Relaxed structures: Pm-3m YB6(111) on I-42d AgAlS2(103)

4 cells of YB6(111) on 2 of AgAlS2(103), with [10-1] along [010]; the film is strained by −0.2% and −1.2% in the plane and +0.9% along its normal. The learned potential PET-MAD placed the film on the substrate, for up to three pairs of terminations. DFT then relaxed up to 6 Å on each side of the interface, with the rest of the substrate held and the rest of the film rigid, and the same atoms of each slab alone.

The interface (28 Ag, 28 Al, 120 B, 56 S and 20 Y atoms), relaxed in r2SCAN+rVV10:
252
Lattice="5.7075 0 0 0 19.9703 0 0 0 44.8" pbc="T T F"
S 4.802 2.628 6.637
S 1.948 12.613 6.637
S 1.417 8.482 7.067
S 4.27 18.467 7.067
Ag 3.002 3.987 7.302
Ag 0.149 13.972 7.302
Ag 3.39 0.79 7.612
Ag 0.536 10.775 7.612
S 1.149 4.982 8.423
Al 0.466 7.095 8.355
S 4.003 14.967 8.423
Al 3.32 17.081 8.355
Al 5.658 3.003 8.613
Al 2.804 12.988 8.613
S 1.4 1.317 9.166
Ag 2.614 9.203 9.167
S 4.254 11.303 9.166
Ag 5.467 19.189 9.167
S 4.513 7.44 9.799
S 1.659 17.425 9.799
Ag 2.955 5.45 10.217
Ag 0.101 15.435 10.217
S 4.313 3.328 10.434
S 1.46 13.314 10.434
Al 2.821 1.688 10.879
Al 5.675 11.673 10.879
S 1.21 9.811 11.261
S 4.064 19.797 11.261
Al 0 7.956 11.653
Al 2.854 17.941 11.653
S 1.427 6.265 12.134
S 4.281 16.25 12.134
Ag 0 4.165 12.372
Ag 2.854 14.15 12.372
S 1.679 2.28 12.739
S 4.532 12.265 12.739
Ag 0 0.396 13.106
Ag 2.854 10.381 13.106
S 4.281 8.281 13.344
S 1.427 18.266 13.344
Al 2.854 6.612 13.84
Al 0 16.597 13.84
S 4.029 4.727 14.207
S 1.175 14.712 14.207
Al 2.854 2.843 14.575
Al 0 12.828 14.575
S 4.281 1.174 15.071
S 1.427 11.159 15.071
Ag 0 9.059 15.309
Ag 2.854 19.044 15.309
S 1.679 7.174 15.676
S 4.532 17.159 15.676
Ag 0 5.289 16.043
Ag 2.854 15.275 16.043
S 1.427 3.189 16.281
S 4.281 13.174 16.281
Al 0 1.52 16.778
Al 2.854 11.505 16.778
S 4.029 9.621 17.145
S 1.175 19.606 17.145
Al 2.854 7.736 17.512
Al 0 17.721 17.512
S 4.281 6.067 18.009
S 1.427 16.052 18.009
Ag 2.854 3.967 18.246
Ag 0 13.952 18.246
S 4.532 2.083 18.613
S 1.679 12.068 18.613
Ag 2.854 0.198 18.981
Ag 0 10.183 18.981
S 1.427 8.083 19.218
S 4.281 18.068 19.218
Al 0 6.414 19.715
Al 2.854 16.399 19.715
S 1.175 4.529 20.082
S 4.029 14.514 20.082
Al 0 2.645 20.449
Al 2.854 12.63 20.449
S 1.427 0.976 20.946
S 4.281 10.961 20.946
Ag 2.977 8.77 21.147
Ag 0.021 18.826 21.24
S 4.559 6.87 21.609
S 1.65 16.904 21.573
Ag 2.802 5.005 21.982
Ag 5.651 15.059 21.971
S 4.324 2.971 22.203
S 1.468 12.991 22.189
Al 2.886 1.288 22.616
Al 0.047 11.316 22.587
S 1.154 9.373 22.875
S 3.931 19.309 22.982
Al 0.048 7.484 23.43
Al 2.726 17.448 23.497
S 4.261 15.858 23.942
S 1.529 5.888 24.003
Ag 0.038 3.849 24.21
Ag 3.234 9.59 24.156
Ag 2.906 13.769 24.209
S 1.581 1.835 24.333
S 4.511 11.77 24.395
Ag 0.219 19.664 24.484
S 4.52 7.79 25.271
S 1.466 17.711 25.338
Al 2.927 6.244 25.768
Al 5.492 16.216 25.817
S 1.026 14.215 25.875
S 3.9 4.144 25.956
Al 0.185 12.143 26.122
Al 2.729 2.109 26.232
S 4.517 0.719 26.422
S 1.901 10.381 26.477
B 3.634 4.987 27.813
B 4.525 16.557 27.8
B 5.48 1.518 27.926
B 1.444 1.79 27.863
B 2.682 6.468 27.889
B 0.613 9.988 27.871
B 5.458 11.395 27.993
B 1.452 11.537 28.004
B 0.99 0.265 28.145
B 4.301 6.489 28.12
B 3.613 15.161 28.091
B 2.861 16.569 28.069
Y 3.587 9.129 28.492
Y 3.589 19.233 28.548
Y 0.991 14.666 28.582
Y 0.567 4.445 28.662
B 0.695 8.677 28.84
B 3.59 13.723 28.843
B 5.631 17.302 28.807
B 2.635 2.307 28.919
B 3.573 3.777 28.927
B 1.541 7.158 28.867
B 5.498 7.181 28.938
B 4.37 12.16 28.908
B 2.63 12.253 28.915
B 1.68 17.282 28.923
B 0.82 18.818 28.891
B 4.39 2.231 28.96
B 2.667 3.308 30.341
B 1.585 8.217 30.295
B 5.563 8.277 30.318
B 4.435 13.238 30.293
B 2.695 13.268 30.323
B 0.728 16.773 30.322
B 5.56 18.274 30.29
B 3.485 1.78 30.37
B 4.404 3.26 30.361
B 0.683 6.742 30.355
B 3.518 11.757 30.35
B 1.588 18.261 30.361
Y 0.657 11.059 30.535
Y 0.627 1.148 30.628
Y 3.458 6.125 30.824
Y 3.686 16.128 30.761
B 3.537 0.461 31.322
B 5.528 3.927 31.334
B 1.554 3.96 31.32
B 0.671 5.452 31.336
B 2.692 8.915 31.279
B 4.434 8.942 31.295
B 3.533 10.436 31.302
B 5.553 13.922 31.279
B 1.587 13.955 31.304
B 0.706 15.456 31.302
B 2.69 18.924 31.338
B 4.436 18.934 31.289
B 0.7 3.439 32.743
B 1.559 4.948 32.74
B 5.535 4.934 32.749
B 3.554 8.427 32.72
B 2.679 9.921 32.72
B 4.416 9.939 32.72
B 0.704 13.425 32.714
B 1.566 14.932 32.73
B 5.536 14.934 32.711
B 3.578 18.415 32.731
B 2.699 19.915 32.746
B 4.429 19.925 32.729
Y 3.553 2.781 33.235
Y 0.699 7.774 33.235
Y 3.553 12.766 33.235
Y 0.699 17.759 33.235
B 1.565 0.622 33.698
B 5.546 0.621 33.697
B 0.702 2.123 33.694
B 2.693 5.614 33.697
B 4.419 5.615 33.698
B 3.555 7.115 33.694
B 1.565 10.607 33.698
B 5.546 10.606 33.697
B 0.702 12.108 33.694
B 2.693 15.599 33.697
B 4.419 15.6 33.698
B 3.555 17.1 33.694
B 0.7 0.112 35.108
B 1.573 1.63 35.106
B 5.535 1.629 35.105
B 3.554 5.105 35.108
B 2.681 6.622 35.105
B 4.427 6.623 35.106
B 0.7 10.098 35.108
B 1.573 11.615 35.106
B 5.535 11.614 35.105
B 3.554 15.09 35.108
B 2.681 16.607 35.105
B 4.427 16.608 35.106
Y 0.7 4.449 35.572
Y 3.554 9.441 35.572
Y 0.7 14.434 35.572
Y 3.554 19.426 35.572
B 2.698 2.299 36.06
B 4.411 2.3 36.058
B 3.555 3.788 36.053
B 1.557 7.292 36.058
B 5.551 7.292 36.06
B 0.701 8.78 36.053
B 2.698 12.285 36.06
B 4.411 12.285 36.058
B 3.555 13.773 36.053
B 1.557 17.277 36.058
B 5.551 17.277 36.06
B 0.701 18.766 36.053
B 3.554 1.819 37.515
B 2.706 3.295 37.51
B 4.408 3.293 37.508
B 0.7 6.812 37.515
B 1.555 8.285 37.508
B 5.56 8.288 37.51
B 3.554 11.805 37.515
B 2.706 13.28 37.51
B 4.408 13.278 37.508
B 0.7 16.797 37.515
B 1.555 18.27 37.508
B 5.56 18.273 37.51
Y 0.696 1.121 37.669
Y 3.55 6.114 37.669
Y 0.696 11.106 37.669
Y 3.55 16.099 37.669
B 3.553 0.409 38.264
B 1.504 4.023 38.263
B 5.614 4.014 38.262
B 0.699 5.402 38.264
B 2.76 9.007 38.262
B 4.357 9.016 38.263
B 3.553 10.395 38.264
B 1.504 14.008 38.263
B 5.614 13.999 38.262
B 0.699 15.387 38.264
B 2.76 18.992 38.262
B 4.357 19.001 38.263

The strained slab of Pm-3m YB6(111) alone (120 B and 20 Y atoms), relaxed in r2SCAN+rVV10:
140
Lattice="5.7075 0 0 0 19.9703 0 0 0 24" pbc="T T F"
B 0.697 0.131 6.842
B 3.551 5.124 6.842
B 0.697 10.116 6.842
B 3.551 15.109 6.842
B 1.501 1.517 6.853
B 5.599 1.518 6.855
B 2.745 6.51 6.854
B 4.355 6.51 6.853
B 1.501 11.503 6.853
B 5.599 11.503 6.855
B 2.745 16.495 6.855
B 4.355 16.495 6.853
Y 0.696 4.443 7.463
Y 3.55 9.434 7.462
Y 0.698 14.427 7.462
Y 3.55 19.421 7.463
B 2.687 2.241 7.664
B 4.413 2.24 7.666
B 3.55 3.731 7.651
B 1.559 7.233 7.665
B 5.541 7.233 7.664
B 0.696 8.723 7.651
B 2.687 12.225 7.664
B 4.413 12.225 7.666
B 3.55 13.716 7.651
B 1.559 17.218 7.666
B 5.54 17.218 7.664
B 0.696 18.708 7.651
B 3.549 1.749 9.116
B 2.683 3.253 9.103
B 4.415 3.253 9.104
B 0.696 6.741 9.116
B 1.562 8.246 9.104
B 5.536 8.245 9.103
B 3.549 11.733 9.116
B 2.683 13.238 9.103
B 4.415 13.238 9.104
B 0.695 16.727 9.116
B 1.561 18.231 9.104
B 5.536 18.231 9.103
Y 0.701 1.104 9.604
Y 3.554 6.096 9.604
Y 0.701 11.088 9.604
Y 3.556 16.082 9.604
B 3.549 0.441 10.092
B 1.568 3.919 10.089
B 5.53 3.92 10.09
B 0.696 5.434 10.092
B 2.676 8.912 10.09
B 4.422 8.911 10.089
B 3.549 10.426 10.092
B 1.568 13.904 10.089
B 5.53 13.905 10.089
B 0.696 15.419 10.092
B 2.676 18.897 10.089
B 4.422 18.897 10.089
B 0.696 3.42 11.509
B 1.563 4.925 11.508
B 5.537 4.925 11.509
B 3.549 8.412 11.509
B 2.683 9.918 11.509
B 4.417 9.917 11.508
B 0.696 13.405 11.509
B 1.563 14.91 11.508
B 5.537 14.91 11.508
B 3.549 18.397 11.509
B 2.683 19.903 11.509
B 4.417 19.902 11.508
Y 3.547 2.762 12.01
Y 0.694 7.755 12.01
Y 3.547 12.747 12.01
Y 0.694 17.74 12.01
B 1.56 0.603 12.473
B 5.541 0.602 12.472
B 0.696 2.104 12.469
B 2.687 5.595 12.472
B 4.413 5.596 12.473
B 3.55 7.096 12.469
B 1.56 10.588 12.473
B 5.541 10.587 12.472
B 0.696 12.089 12.469
B 2.687 15.58 12.472
B 4.413 15.581 12.473
B 3.55 17.081 12.469
B 0.695 0.093 13.883
B 1.567 1.611 13.881
B 5.529 1.61 13.879
B 3.548 5.086 13.883
B 2.676 6.603 13.879
B 4.421 6.604 13.881
B 0.695 10.079 13.883
B 1.567 11.596 13.881
B 5.529 11.595 13.879
B 3.548 15.071 13.883
B 2.676 16.588 13.879
B 4.421 16.589 13.881
Y 0.694 4.43 14.348
Y 3.548 9.422 14.348
Y 0.694 14.415 14.348
Y 3.548 19.407 14.348
B 2.692 2.28 14.835
B 4.405 2.281 14.833
B 3.549 3.769 14.828
B 1.552 7.273 14.833
B 5.546 7.273 14.835
B 0.695 8.762 14.828
B 2.692 12.266 14.835
B 4.405 12.266 14.833
B 3.549 13.754 14.828
B 1.552 17.258 14.833
B 5.546 17.258 14.835
B 0.695 18.747 14.828
B 3.548 1.8 16.29
B 2.7 3.276 16.285
B 4.403 3.274 16.283
B 0.694 6.793 16.29
B 1.549 8.266 16.283
B 5.554 8.269 16.285
B 3.548 11.786 16.29
B 2.7 13.262 16.285
B 4.403 13.259 16.283
B 0.694 16.778 16.29
B 1.549 18.252 16.283
B 5.554 18.254 16.285
Y 0.69 1.102 16.444
Y 3.544 6.095 16.444
Y 0.69 11.087 16.444
Y 3.544 16.08 16.444
B 3.547 0.39 17.038
B 1.498 4.004 17.038
B 5.609 3.995 17.037
B 0.694 5.383 17.038
B 2.755 8.988 17.037
B 4.352 8.997 17.038
B 3.547 10.376 17.038
B 1.498 13.99 17.038
B 5.609 13.981 17.037
B 0.694 15.368 17.038
B 2.755 18.973 17.037
B 4.352 18.982 17.038

The interface (28 Ag, 28 Al, 120 B, 56 S and 20 Y atoms), relaxed in r2SCAN+rVV10:
252
Lattice="5.7075 0 0 0 19.9703 0 0 0 46.08" pbc="T T F"
S 1.427 3.585 7.011
S 4.281 13.57 7.011
S 1.149 0.005 8.016
S 4.002 9.991 8.016
Al 0.502 2.16 8.225
Al 3.356 12.145 8.225
Ag 2.536 4.278 9.06
Ag 5.39 14.263 9.06
S 4.2 6.455 9.151
Al 3.166 8.375 9.244
S 1.346 16.441 9.151
Al 0.312 18.36 9.244
S 4.541 2.518 9.698
S 1.688 12.503 9.698
Ag 2.708 0.746 9.906
Ag 5.562 10.731 9.906
S 1.262 8.58 10.338
S 4.116 18.565 10.338
Al 5.674 6.737 10.799
Al 2.821 16.722 10.799
S 1.216 4.922 11.199
S 4.07 14.907 11.199
Al 5.685 3.061 11.543
Al 2.831 13.046 11.543
S 1.419 1.375 12.035
S 4.273 11.361 12.035
Ag 2.852 9.237 12.227
Ag 5.705 19.222 12.227
S 4.525 7.368 12.661
S 1.671 17.353 12.661
Ag 2.854 5.487 13.026
Ag 0 15.473 13.026
S 4.281 3.387 13.264
S 1.427 13.372 13.264
Al 2.854 1.718 13.761
Al 0 11.703 13.761
S 1.175 9.819 14.128
S 4.029 19.804 14.128
Al 0 7.934 14.495
Al 2.854 17.919 14.495
S 1.427 6.265 14.992
S 4.281 16.25 14.992
Ag 0 4.165 15.229
Ag 2.854 14.15 15.229
S 1.679 2.28 15.597
S 4.532 12.265 15.597
Ag 0 0.396 15.964
Ag 2.854 10.381 15.964
S 4.281 8.281 16.201
S 1.427 18.266 16.201
Al 2.854 6.612 16.698
Al 0 16.597 16.698
S 4.029 4.727 17.065
S 1.175 14.712 17.065
Al 2.854 2.843 17.432
Al 0 12.828 17.432
S 4.281 1.174 17.929
S 1.427 11.159 17.929
Ag 0 9.059 18.167
Ag 2.854 19.044 18.167
S 1.679 7.174 18.534
S 4.532 17.159 18.534
Ag 0 5.289 18.901
Ag 2.854 15.275 18.901
S 1.427 3.189 19.139
S 4.281 13.174 19.139
Al 0 1.52 19.635
Al 2.854 11.505 19.635
S 4.029 9.621 20.003
S 1.175 19.606 20.003
Al 2.854 7.736 20.37
Al 0 17.721 20.37
S 4.281 6.067 20.866
S 1.427 16.052 20.866
Ag 2.854 3.967 21.104
Ag 0 13.952 21.104
S 4.532 2.083 21.471
S 1.679 12.068 21.471
Ag 2.854 0.198 21.838
Ag 0 10.183 21.838
S 1.427 8.083 22.076
S 4.281 18.068 22.076
Al 5.664 6.432 22.625
Al 2.844 16.404 22.615
S 1.247 4.607 22.952
S 4.075 14.545 23.024
Al 0.073 2.725 23.24
Al 2.831 12.689 23.297
S 1.489 1.032 23.7
S 4.195 10.977 23.787
Ag 0.27 18.783 23.851
Ag 2.877 8.798 24.041
S 4.394 6.848 24.461
S 1.732 16.879 24.537
S 4.362 3.109 24.941
S 1.353 13.028 24.981
Ag 2.566 5.073 25.129
Ag 5.549 15.22 25.067
Al 3.127 1.265 25.252
Al 5.654 11.361 25.439
S 0.903 9.376 25.675
S 4.266 19.339 25.668
Al 5.3 7.605 26.447
Al 2.794 17.772 26.41
Ag 0.224 3.601 26.857
Ag 2.931 9.037 26.931
S 1.954 1.635 27.043
S 1.152 6.04 26.986
Ag 0.687 19.308 27.039
Ag 2.046 14.257 27.057
S 4.079 15.975 27.079
S 4.454 11.887 27.37
B 4.186 7.924 28.371
B 1.944 17.988 28.449
B 0.199 11.666 28.763
B 0.968 13.14 28.784
B 5.024 13.177 28.795
B 2.886 16.607 28.823
B 4.942 3.105 28.989
B 0.836 3.128 29.139
B 3.223 6.79 29.13
B 2.634 8.32 29.135
B 3.448 18.227 29.087
B 5.697 1.721 29.169
Y 0.112 15.849 29.338
Y 2.997 1.136 29.435
Y 0.064 5.759 29.438
Y 2.864 11.051 29.508
B 5.148 8.715 29.559
B 0.885 18.668 29.616
B 0.174 10.294 29.702
B 0.076 0.242 29.787
B 3.765 3.845 29.784
B 2.077 3.862 29.848
B 1.219 8.836 29.792
B 2.092 13.757 29.796
B 3.845 13.812 29.762
B 2.94 15.312 29.833
B 4.78 18.758 29.826
B 2.982 5.378 29.886
B 0.156 8.249 31.115
B 4.923 9.706 31.069
B 0.14 18.171 31.14
B 1.039 19.646 31.13
B 0.94 9.814 31.204
B 2.975 13.259 31.219
B 3.865 14.737 31.225
B 2.116 14.763 31.233
B 2.974 3.3 31.26
B 2.12 4.804 31.3
B 3.842 4.778 31.273
B 5.014 19.701 31.252
Y 0.063 12.597 31.487
Y 0.114 2.662 31.827
Y 2.882 7.584 31.801
Y 3.031 17.509 31.825
B 2.141 0.392 32.14
B 3.823 10.391 32.117
B 3.896 0.436 32.22
B 2.977 1.934 32.166
B 0.986 5.457 32.237
B 4.971 5.453 32.219
B 0.123 6.97 32.169
B 2.061 10.452 32.209
B 2.987 11.929 32.169
B 1 15.403 32.221
B 4.98 15.4 32.203
B 0.139 16.904 32.169
B 2.099 1.43 33.585
B 3.839 1.448 33.614
B 0.118 4.964 33.645
B 0.979 6.476 33.622
B 4.963 6.473 33.612
B 2.983 9.921 33.587
B 2.131 11.444 33.612
B 3.87 11.417 33.576
B 0.126 14.926 33.633
B 0.996 16.433 33.609
B 4.968 16.43 33.606
B 2.979 19.907 33.605
Y 2.978 4.282 34.116
Y 0.124 9.275 34.116
Y 2.978 14.268 34.116
Y 0.124 19.26 34.116
B 0.99 2.124 34.579
B 4.972 2.123 34.578
B 0.127 3.624 34.575
B 2.118 7.115 34.578
B 3.844 7.116 34.579
B 2.98 8.617 34.575
B 0.99 12.109 34.579
B 4.972 12.108 34.578
B 0.127 13.609 34.575
B 2.118 17.1 34.578
B 3.844 17.101 34.579
B 2.98 18.602 34.575
B 0.125 1.614 35.988
B 0.998 3.131 35.987
B 4.96 3.131 35.985
B 2.979 6.606 35.988
B 2.106 8.123 35.985
B 3.852 8.124 35.987
B 0.125 11.599 35.988
B 0.998 13.117 35.987
B 4.96 13.116 35.985
B 2.979 16.591 35.988
B 2.106 18.108 35.985
B 3.852 18.109 35.987
Y 2.979 0.957 36.453
Y 0.125 5.95 36.453
Y 2.979 10.943 36.453
Y 0.125 15.935 36.453
B 0.126 0.297 36.934
B 2.123 3.801 36.941
B 3.836 3.801 36.939
B 2.98 5.289 36.934
B 0.982 8.794 36.939
B 4.976 8.793 36.941
B 0.126 10.282 36.934
B 2.123 13.786 36.941
B 3.836 13.786 36.939
B 2.98 15.275 36.934
B 0.982 18.779 36.939
B 4.976 18.779 36.941
B 2.979 3.321 38.396
B 2.131 4.797 38.391
B 3.833 4.794 38.389
B 0.125 8.313 38.396
B 0.98 9.787 38.389
B 4.985 9.789 38.391
B 2.979 13.306 38.396
B 2.131 14.782 38.391
B 3.833 14.779 38.389
B 0.125 18.299 38.396
B 0.98 19.772 38.389
B 4.985 19.774 38.391
Y 0.121 2.622 38.55
Y 2.975 7.615 38.55
Y 0.121 12.607 38.55
Y 2.975 17.6 38.55
B 2.186 0.523 39.142
B 3.782 0.532 39.144
B 2.978 1.911 39.144
B 0.929 5.525 39.144
B 5.039 5.516 39.142
B 0.124 6.903 39.144
B 2.186 10.508 39.142
B 3.782 10.517 39.144
B 2.978 11.896 39.144
B 0.929 15.51 39.144
B 5.039 15.501 39.142
B 0.124 16.888 39.144
